Relaxed point defects in Ag2TlZn2As3O12 (C2/c)

Each is one defect in a periodic cell, named by the atoms that it adds and removes. Nearby atoms may have rearranged, and its site needn't be the most stable one. Unless it was free, the lattice is the bulk crystal's, which may come from another functional.

One Zn vacancy (Ag12As18O72Tl6Zn11, net moment 1.3 μB), relaxed in r2SCAN:
119
Lattice="9.5511 0 6.2465 -8.9154 -6.5646 6.2083 27.3819 0 -6.1701" pbc="T T T"
Ag 26.774 -0.321 -4.614
As 23.504 -1.462 -3.86
Ag 32.17 0 -3.023
O 15.461 -0.051 -2.373
O 23.648 -2.248 -2.348
Zn 16.049 -2.013 -2.262
O 27.712 -0.088 -2.335
As 19.173 -2.738 -1.469
O 20.485 -1.681 -1.543
O 17.858 -1.655 -1.339
O 21.639 -4.175 -1.088
Zn 9.933 -2.01 -0.772
O 14.677 -2.239 -0.693
Zn 22.288 -2.043 -0.744
O 22.938 -0.08 -0.739
O 26.972 -2.246 -0.634
O 10.569 -0.057 -0.563
O 35.2 -0.02 -0.577
O 19.065 -3.765 -0.114
Ag 6.149 -0.022 0.06
O 11.662 -2.772 0.202
O 24.005 -2.834 0.231
Zn 20.839 -4.521 0.836
O 16.077 -4.329 0.764
As 2.471 -1.383 0.802
As 14.789 -1.424 0.806
As 27.095 -1.453 0.872
O 21.423 -2.518 1.105
O 9.125 -2.376 1.126
O 16.45 -1.258 1.177
O 28.755 -1.26 1.223
O 4.106 -1.266 1.266
O 12.928 -4.833 1.455
O 25.252 -4.861 1.586
As 11.604 -3.783 1.587
As 23.931 -3.811 1.632
Tl 5.417 -3.132 1.572
Tl 17.774 -3.059 1.629
Tl 30.069 -3.07 1.613
Ag 11.627 -0.22 1.573
Ag 23.931 -0.094 1.597
O 22.624 -4.885 1.724
O 10.292 -4.846 1.673
O 1.526 -2.134 1.934
O 19.143 -1.231 1.857
O 14.098 -2.362 2.019
O 6.752 -1.336 2.018
O 31.393 -1.273 2.039
O 26.417 -2.373 2.11
Zn 14.717 -4.544 2.326
As 20.803 -1.487 2.295
Zn 27.026 -4.524 2.424
O 7.213 -4.369 2.447
O 19.398 -4.422 2.431
As 8.417 -1.48 2.361
O 21.716 -0.111 2.417
O 15.361 -6.526 2.478
O -0.744 -2.926 2.954
O 11.547 -2.794 2.976
O 23.843 -2.784 2.993
Ag 10.999 -6.552 3.119
O 16.469 -3.777 3.324
O 4.273 -3.763 3.358
O 28.762 -3.709 3.38
O 12.67 -0.072 3.738
O 20.77 -2.282 3.818
O 8.587 -2.255 3.874
Zn 1.039 -2.203 3.888
Zn 13.314 -2.052 3.92
As 7.297 -5.113 3.976
As 19.551 -5.144 3.978
O 13.939 -4.165 4.17
O -3.395 -5.32 4.259
O 21.221 -5.284 4.321
O 1.599 -4.16 4.331
O 26.233 -4.115 4.305
O 8.954 -5.304 4.421
Ag 3.95 -6.043 4.508
O 17.727 -1.726 4.573
Ag 16.422 -6.401 4.674
Tl -2.066 -3.54 4.678
Tl 22.509 -3.453 4.708
As 16.403 -2.773 4.71
As 4.115 -2.733 4.677
O 2.782 -1.69 4.724
O 5.398 -1.615 4.691
Tl 10.29 -3.479 4.813
O 15.082 -1.724 4.809
O 11.621 -5.288 5.013
O 23.866 -5.256 5.08
O -0.776 -5.331 5.156
O 18.876 -4.177 5.18
O 6.592 -4.145 5.155
As 13.28 -5.118 5.404
As 0.888 -5.108 5.486
As 25.516 -5.085 5.484
O 11.979 -2.219 5.549
Zn 7.185 -2.01 5.453
O 16.358 -3.764 6.098
O 4.023 -3.725 6.077
Ag 9.536 -6.549 6.245
Ag 21.849 -6.562 6.26
O 8.861 -2.712 6.437
O -7.111 -6.42 6.661
O 5.101 -6.497 6.824
O 17.4 -6.52 6.923
O 13.464 -4.405 6.911
Zn 5.727 -4.533 7.017
O 1.013 -4.386 7.047
Zn 18.068 -4.534 7.06
O 10.129 -4.849 7.405
O 6.359 -2.407 7.353
As 8.825 -3.825 7.747
O 7.501 -4.877 7.859
O 4.367 -4.351 8.618
O 0.233 -6.524 8.752
Ag 8.143 -6.55 9.374
As 4.504 -5.128 10.135
Ag 1.316 -6.366 10.859
